Relaxed structures: In0.75Al0.1875Ga0.0625As/In0.1875Al0.8125As0.25Sb0.75 on In0.875Al0.125As(001)

Each layer is strained to the substrate's lattice, and an alloy is one quasirandom cell.

Bulk In0.1875Al0.8125As0.25Sb0.75, strained in its (001) plane (13 Al, 4 As, 3 In and 12 Sb atoms), relaxed in r2SCAN+rVV10:
32
Lattice="8.5334 0 0 0 8.5334 0 0 0 12.3493" pbc="T T T"
Al 0.026 4.141 0.663
Al 4.243 4.127 0.689
In 0.097 0.095 0.759
Al 4.15 0.14 0.783
Sb 6.409 4.118 2.189
Sb 6.323 0.136 2.295
Sb 2.129 4.231 2.276
As 2.211 0.068 2.362
Al 2.166 6.499 3.716
Al 2.071 2.073 3.846
In 6.364 6.363 3.803
Al 6.496 2.163 3.949
As 0.038 2.203 5.295
Sb 4.257 2.134 5.385
Sb 0.107 6.331 5.366
Sb 4.156 6.415 5.475
In 0.01 0.114 6.91
Al 0.033 4.131 6.865
Al 4.257 0.047 6.998
Al 4.241 4.234 6.973
Sb 2.118 4.191 8.516
Sb 6.417 4.209 8.491
Sb 2.193 0.062 8.619
Sb 6.34 0.056 8.603
Al 2.149 6.366 10.012
Al 6.379 6.381 10.034
Al 2.145 2.161 10.211
Al 6.372 2.153 10.222
As 0.016 2.199 11.507
Sb 0.011 6.328 11.534
As 4.231 2.121 11.601
Sb 4.247 6.409 11.64

A superlattice of the two layers (23 Al, 30 As, 1 Ga, 24 In and 18 Sb atoms), relaxed in r2SCAN:
96
Lattice="8.5334 0 0 0 8.5334 0 0 0 36.2672" pbc="T T T"
In 0.055 4.168 0.639
In 0.02 0.077 0.683
In 4.221 4.245 0.709
Al 4.251 0.029 0.763
As 6.311 0.021 2.116
As 6.413 4.251 2.144
As 2.23 0.046 2.173
As 2.128 4.222 2.258
In 6.345 2.133 3.698
In 2.177 6.419 3.687
In 6.365 6.405 3.653
In 2.196 2.115 3.805
As 8.527 6.408 5.125
As 8.501 2.13 5.188
As 4.281 6.401 5.288
As 4.312 2.137 5.383
Ga 4.289 4.3 6.672
In 8.502 4.294 6.672
Al 4.292 8.506 6.654
In 8.5 8.512 6.662
As 2.24 4.271 8.049
As 2.235 8.53 8.007
As 6.283 4.371 8.145
As 6.29 8.428 8.105
In 6.341 2.114 9.547
Al 6.34 6.422 9.549
In 2.198 2.115 9.557
In 2.19 6.419 9.56
As 8.423 6.396 10.888
As 8.529 2.14 10.995
As 4.378 6.509 11.054
As 4.277 2.031 11.16
In 4.305 4.299 12.503
In 8.487 4.301 12.492
Al 4.292 8.508 12.52
In 8.503 8.502 12.473
As 2.224 8.49 13.878
As 2.137 4.306 13.951
As 6.303 8.522 13.959
As 6.386 4.281 14.079
In 2.16 2.117 15.389
In 6.361 2.096 15.537
In 2.179 6.414 15.501
In 6.348 6.443 15.576
As 0.051 2.183 16.948
As 0.026 6.348 17.001
As 4.196 2.099 17.062
As 4.229 6.437 17.168
Al 0.04 4.253 18.295
Al 4.227 4.228 18.358
In 0.106 0.012 18.464
Al 4.139 0.047 18.494
Sb 6.418 4.155 19.818
Sb 2.119 4.264 19.941
Sb 6.323 0.106 19.973
As 2.21 0.034 20.062
Al 2.165 6.49 21.419
Al 2.069 2.079 21.483
In 6.366 6.35 21.494
Al 6.5 2.178 21.564
As 0.034 2.209 22.927
Sb 4.264 2.14 23.01
Sb 0.104 6.329 23.049
Sb 4.159 6.413 23.156
Al 0.033 4.12 24.513
In 0.006 0.128 24.559
Al 4.26 0.062 24.642
Al 4.245 4.222 24.619
Sb 6.419 4.203 26.127
Sb 2.12 4.184 26.15
Sb 2.196 0.068 26.261
Sb 6.338 0.062 26.25
Al 2.154 6.36 27.639
Al 6.379 6.374 27.662
Al 2.147 2.167 27.847
Al 6.375 2.162 27.857
As 0.017 2.213 29.131
As 4.234 2.135 29.223
Sb 0.013 6.311 29.155
Sb 4.251 6.395 29.266
In 0.096 0.093 30.697
Al 4.155 0.143 30.721
Al 0.026 4.138 30.654
Al 4.246 4.121 30.682
Sb 6.324 0.138 32.22
Sb 6.413 4.103 32.189
As 2.214 0.074 32.275
Sb 2.131 4.22 32.267
Al 2.174 6.528 33.638
In 6.357 6.384 33.748
Al 2.07 2.033 33.807
Al 6.506 2.118 33.923
Sb 4.257 2.034 35.33
As 0.048 2.097 35.253
Sb 0.118 6.412 35.271
Sb 4.144 6.503 35.391
